Relaxed structures from a DFT study of Al in place of Hf at the 180° domain wall on (010) in polar orthorhombic (Pca21) Hf0.5Zr0.5O2

They can include metastable forms and reference structures, such as a clean host or a free molecule. Learned potentials proposed many of the starting structures, and made any amorphous part.

The defect with the wall at one place (AlHf35O144Zr36, charge -1), relaxed in r2SCAN+rVV10:
216
Lattice="5.1317 5.1459 0 -5.1317 5.1459 0 -0.1267 0.0529 44.6386" pbc="T T T"
O 1.238 3.722 0
O -1.308 3.979 0.007
O 3.824 3.979 0.006
O -3.886 6.194 0.021
O 1.245 6.194 0.021
O 1.238 8.868 0
Hf 0.022 2.498 1.195
Zr -2.51 5.218 1.217
Zr 2.622 5.218 1.217
Hf 0.022 7.644 1.195
O 1.78 1.893 2.191
O -0.781 5.924 2.229
O 4.351 5.924 2.228
O 1.781 7.039 2.191
O -0.91 3.393 2.742
O -0.91 8.539 2.742
O -3.476 4.423 2.789
O 1.655 4.423 2.789
Zr -2.624 2.727 3.835
Zr 2.507 2.727 3.835
Hf -0.061 5.009 3.851
Hf -0.061 10.155 3.851
O -1.306 1.392 4.793
O -3.887 6.348 4.788
O 1.244 6.348 4.788
O -1.306 6.538 4.793
O 1.24 3.792 5.182
O -1.308 3.945 5.179
O 3.824 3.945 5.179
O 1.24 8.939 5.182
Hf -0.031 2.419 6.148
Hf -0.031 7.565 6.148
Zr -2.597 5.312 6.156
Zr 2.535 5.312 6.156
O 1.832 1.933 7.089
O -0.721 5.84 7.113
O 4.411 5.84 7.114
O 1.833 7.08 7.088
O -0.739 3.277 7.811
O -3.314 4.496 7.837
O 1.816 4.495 7.836
O -0.739 8.424 7.811
Zr -2.604 2.738 8.81
Zr 2.529 2.738 8.81
Hf -0.039 4.986 8.815
Hf -0.038 10.132 8.817
O -1.298 1.359 9.726
O -3.881 6.369 9.725
O 1.252 6.368 9.719
O -1.298 6.505 9.724
O 3.821 3.929 10.149
O 1.239 3.799 10.15
O -1.308 3.925 10.15
O 1.24 8.946 10.152
Hf -0.03 2.411 11.1
Zr -2.59 5.313 11.112
Zr 2.53 5.312 11.108
Hf -0.03 7.552 11.103
O 1.835 1.927 12.037
O 1.841 7.078 12.033
O -0.703 5.824 12.053
O 4.401 5.843 12.067
O -0.719 3.264 12.771
O -3.298 4.486 12.782
O 1.829 4.489 12.784
O -0.731 8.418 12.754
Zr -2.579 2.723 13.766
Zr 2.523 2.738 13.771
Hf -0.021 4.979 13.784
Hf -0.024 10.128 13.754
O -1.268 1.363 14.735
O 1.285 6.348 14.682
O -3.877 6.352 14.673
O -1.28 6.511 14.661
O 1.238 3.783 15.1
O -1.306 3.936 15.103
O 3.829 3.947 15.076
O 1.242 8.922 15.064
Hf -0.038 7.575 16.033
Hf -0.033 2.396 16.116
Zr -2.616 5.301 16.054
Zr 2.582 5.309 16.102
O 1.823 1.952 16.96
O 1.758 7.05 17.005
O -0.835 5.925 17.058
O 4.362 5.887 17.217
O -0.739 8.492 17.65
O -0.806 3.337 17.692
O -3.42 4.52 17.663
O 1.706 4.513 17.678
Zr 2.564 2.793 18.62
Al 0.077 10.011 18.555
Zr -2.6 2.738 18.663
Hf -0.057 5.076 18.682
O 1.004 1.111 19.626
O 1.139 6.335 19.739
O 3.841 4.282 19.784
O -1.423 6.697 19.78
O 1.222 3.69 19.926
O -1.377 4.192 19.947
O 1.161 8.861 19.855
O -1.565 1.664 20.011
Zr -2.846 5.298 20.941
Hf -0.15 2.625 21.032
Zr 2.488 5.234 21.008
Hf -0.121 7.772 21.011
O -1.42 8.78 22.221
O 1.117 1.562 22.252
O -3.974 4.166 22.277
O 1.191 4.193 22.324
O -1.48 6.222 22.305
O 1.092 6.737 22.306
O -1.328 3.601 22.381
O 3.668 6.203 22.431
Zr 2.44 2.617 23.49
Hf -0.149 5.193 23.477
Hf 5.028 5.178 23.523
Zr 2.456 7.734 23.527
O 1.125 3.681 24.715
O -1.433 4.141 24.739
O 3.696 4.115 24.672
O 1.122 8.833 24.703
O 0.972 1.168 24.847
O 0.96 6.299 24.877
O -1.595 6.664 24.893
O 3.535 6.655 24.96
Hf -0.233 2.745 25.939
Zr -2.812 5.098 25.948
Zr 2.321 5.084 25.935
Hf -0.231 7.864 25.927
O 3.127 3.315 26.943
O -2.01 3.328 26.97
O 0.551 4.446 26.987
O 0.532 9.596 26.962
O 0.599 1.864 27.565
O -1.964 5.888 27.611
O 3.146 5.874 27.625
O 0.586 7.022 27.578
Hf -0.18 0.195 28.584
Hf -0.174 5.345 28.594
Zr -2.74 7.617 28.572
Zr 2.39 7.61 28.58
O 1.096 3.822 29.564
O -1.452 3.983 29.566
O 3.679 3.979 29.56
O 1.094 8.971 29.558
O 1.078 1.254 29.958
O 1.077 6.399 29.969
O 3.663 6.549 29.971
O -1.473 6.553 29.967
Hf -0.178 2.775 30.886
Zr -2.749 5.033 30.888
Zr 2.386 5.029 30.89
Hf -0.179 7.922 30.885
O -2.04 3.266 31.863
O 3.094 3.266 31.863
O 0.518 4.49 31.89
O 0.516 9.638 31.887
O 0.513 1.925 32.592
O -2.042 5.827 32.617
O 3.089 5.827 32.618
O 0.51 7.073 32.593
Zr -2.736 7.592 33.544
Zr 2.395 7.592 33.544
Hf -0.171 0.203 33.555
Hf -0.172 5.35 33.555
O 1.107 3.83 34.5
O -1.442 3.957 34.498
O 3.69 3.957 34.498
O 1.107 8.977 34.5
O 1.099 1.253 34.925
O 1.099 6.399 34.925
O -1.451 6.534 34.928
O 3.681 6.534 34.928
Hf -0.162 2.771 35.839
Zr -2.729 5.018 35.844
Zr 2.403 5.018 35.844
Hf -0.162 7.917 35.838
O -2.019 3.259 36.812
O 0.536 4.481 36.837
O -2.019 8.405 36.812
O 0.536 9.627 36.837
O 0.523 1.916 37.536
O 0.523 7.062 37.537
O -2.03 5.822 37.562
O 3.101 5.823 37.562
Hf -0.166 0.191 38.506
Hf -0.166 5.337 38.507
Zr -2.731 7.59 38.498
Zr 2.4 7.59 38.498
O 1.11 3.811 39.468
O -1.438 3.962 39.466
O 3.694 3.963 39.466
O 1.11 8.957 39.468
O -1.44 1.405 39.862
O -4.021 6.366 39.857
O 1.11 6.366 39.857
O -1.44 6.551 39.862
Hf -0.136 2.746 40.802
Zr -2.705 5.028 40.818
Zr 2.427 5.028 40.818
Hf -0.137 7.892 40.802
O -1.863 3.325 41.853
O 0.703 4.369 41.899
O -1.863 8.471 41.853
O 0.702 9.515 41.899
O 0.585 1.836 42.424
O 0.585 6.982 42.425
O -1.976 5.857 42.461
O 3.156 5.857 42.461
Zr 2.321 2.534 43.439
Zr 2.321 7.68 43.439
Hf -0.212 5.258 43.46
Hf 4.92 5.258 43.46
O -1.432 1.56 44.631
O -1.432 6.705 44.631

The defect with the wall at one place (AlHf35O144Zr36, charge -1), relaxed in r2SCAN+rVV10:
216
Lattice="5.1317 5.1459 0 -5.1317 5.1459 0 -0.1267 0.0529 44.6386" pbc="T T T"
O 1.24 3.728 0.001
O -1.306 3.989 0.012
O 3.826 3.989 0.012
O -3.887 6.202 0.025
O 1.245 6.202 0.024
O 1.24 8.874 0.001
Hf 0.019 2.51 1.197
Zr -2.509 5.229 1.22
Zr 2.623 5.229 1.22
Hf 0.019 7.655 1.197
O -0.784 0.793 2.233
O 1.78 1.908 2.194
O -0.784 5.939 2.233
O 1.78 7.054 2.194
O -0.911 3.409 2.746
O -0.911 8.555 2.746
O -3.478 4.439 2.793
O 1.653 4.439 2.793
Zr -2.628 2.743 3.838
Zr 2.504 2.743 3.838
Hf -0.063 5.026 3.855
Hf -0.063 10.172 3.855
O -1.309 1.409 4.798
O -3.892 6.367 4.793
O 1.24 6.367 4.793
O -1.31 6.555 4.798
O 1.236 3.81 5.186
O -1.312 3.963 5.184
O 3.82 3.963 5.184
O 1.236 8.956 5.186
Hf -0.037 2.439 6.153
Zr -2.602 5.331 6.16
Zr 2.53 5.331 6.161
Hf -0.036 7.585 6.153
O 1.827 1.954 7.094
O -0.727 5.861 7.118
O 4.405 5.861 7.119
O 1.827 7.1 7.093
O -0.745 3.299 7.817
O -3.322 4.518 7.842
O 1.809 4.518 7.843
O -0.745 8.444 7.817
Zr -2.612 2.763 8.815
Zr 2.519 2.761 8.816
Hf -0.048 5.009 8.821
Hf -0.046 10.155 8.822
O -1.307 1.382 9.731
O -3.89 6.393 9.729
O 1.242 6.395 9.725
O -1.307 6.527 9.729
O 1.231 3.827 10.159
O -1.318 3.948 10.157
O 3.813 3.951 10.156
O 1.231 8.972 10.16
Hf -0.039 2.435 11.107
Zr -2.601 5.337 11.119
Zr 2.525 5.34 11.111
Hf -0.04 7.577 11.107
O 1.841 1.962 12.03
O 1.839 7.108 12.035
O -0.725 0.714 12.065
O -0.707 5.847 12.055
O -0.724 3.286 12.78
O -3.306 4.518 12.799
O 1.825 4.527 12.797
O -0.737 8.442 12.767
Zr -2.606 2.751 13.779
Zr 2.511 2.773 13.771
Hf -0.035 5.011 13.787
Hf -0.048 10.148 13.77
O -3.896 6.4 14.645
O -1.298 1.373 14.716
O 1.253 6.392 14.68
O -1.302 6.538 14.652
O 1.229 3.833 15.116
O -1.319 3.947 15.103
O 3.811 3.951 15.107
O 1.223 8.973 15.096
Zr -2.604 5.352 16.01
Hf -0.036 2.409 16.09
Zr 2.553 5.329 16.101
Hf -0.056 7.605 16.078
O 1.89 2.002 16.916
O 1.833 7.113 16.945
O -0.735 5.879 16.975
O -0.649 0.691 17.09
O -0.795 3.281 17.715
O 1.737 4.55 17.742
O -3.292 4.558 17.699
O -0.674 8.515 17.771
Al -4.94 4.93 18.454
Zr -2.722 2.747 18.695
Zr 2.439 2.81 18.696
Hf -0.178 4.994 18.689
O 1.018 1.21 19.477
O 1.067 6.41 19.584
O -1.471 6.491 19.567
O 3.603 6.562 19.663
O 1.034 9.012 19.918
O 1.068 3.814 20.009
O -1.473 3.963 20.028
O 3.615 3.88 20.107
Hf -0.207 2.397 20.878
Zr -2.813 5.334 20.879
Zr 2.404 5.325 20.894
Hf -0.208 7.606 20.894
O 1.598 1.894 21.895
O 1.578 7.049 21.945
O -0.999 5.941 21.974
O 4.161 5.928 22.018
O -0.835 3.326 22.569
O -3.433 4.479 22.582
O 1.727 4.486 22.613
O -0.817 8.455 22.623
Zr -2.624 2.7 23.518
Zr 2.5 2.7 23.516
Hf -0.078 5.054 23.517
Hf -0.081 10.184 23.565
O -3.91 6.297 24.649
O -1.339 1.458 24.687
O 1.208 6.297 24.665
O -1.341 6.606 24.68
O 1.177 3.664 24.839
O -1.373 4.088 24.832
O 1.184 8.811 24.843
O 3.748 4.076 24.861
Hf -0.141 2.561 25.943
Zr -2.704 5.2 25.944
Zr 2.41 5.205 25.947
Hf -0.145 7.698 25.943
O 1.134 1.555 27.224
O -1.42 6.207 27.244
O 3.707 6.206 27.248
O 1.131 6.7 27.232
O -1.318 3.602 27.259
O -3.892 4.167 27.27
O 1.233 4.163 27.27
O -1.306 8.74 27.28
Hf 5.026 5.165 28.446
Zr 2.463 2.59 28.453
Hf -0.104 5.17 28.452
Zr 2.464 7.738 28.452
O 1.134 3.663 29.651
O -1.42 4.114 29.651
O 3.713 4.117 29.659
O 1.134 8.808 29.651
O 1 1.139 29.805
O 1 6.286 29.809
O -1.552 6.633 29.828
O 3.577 6.636 29.831
Hf -0.212 2.706 30.879
Zr -2.792 5.071 30.891
Zr 2.341 5.072 30.893
Hf -0.213 7.854 30.88
O -1.986 3.294 31.893
O 3.144 3.293 31.894
O 0.566 4.421 31.919
O 0.568 9.567 31.92
O 0.626 1.843 32.507
O -1.937 5.867 32.547
O 3.195 5.867 32.549
O 0.626 6.989 32.508
Hf -0.15 0.176 33.538
Hf -0.15 5.322 33.537
Zr -2.717 7.595 33.525
Zr 2.415 7.595 33.525
O 1.117 3.801 34.506
O -1.432 3.966 34.505
O 3.7 3.966 34.505
O 1.117 8.947 34.507
O -1.444 1.39 34.906
O -4.028 6.378 34.902
O 1.104 6.378 34.902
O -1.444 6.535 34.905
Hf -0.155 2.757 35.836
Zr -2.722 5.016 35.843
Zr 2.41 5.016 35.842
Hf -0.155 7.902 35.836
O -2 3.257 36.816
O 0.554 4.468 36.841
O -2.001 8.403 36.816
O 0.554 9.614 36.841
O 0.546 1.902 37.527
O 0.546 7.048 37.527
O -2.009 5.823 37.552
O 3.123 5.823 37.552
Hf -0.155 0.184 38.503
Hf -0.155 5.33 38.503
Zr -2.721 7.588 38.495
Zr 2.41 7.587 38.495
O 1.119 3.805 39.47
O -1.43 3.962 39.468
O 3.702 3.962 39.468
O 1.119 8.951 39.47
O -1.432 1.404 39.859
O -4.014 6.361 39.854
O 1.117 6.361 39.854
O -1.432 6.55 39.859
Hf -0.13 2.744 40.802
Zr -2.697 5.028 40.819
Zr 2.435 5.028 40.819
Hf -0.13 7.89 40.802
O -1.851 3.328 41.858
O -4.418 4.365 41.905
O 0.714 4.365 41.905
O -1.851 8.474 41.858
O 0.594 1.833 42.422
O 0.594 6.979 42.422
O -1.969 5.862 42.461
O 3.163 5.862 42.461
Zr 2.321 2.54 43.439
Zr 2.321 7.686 43.439
Hf -0.207 5.261 43.46
Hf 4.924 5.262 43.46
O -1.431 1.568 44.63
O -1.431 6.714 44.63
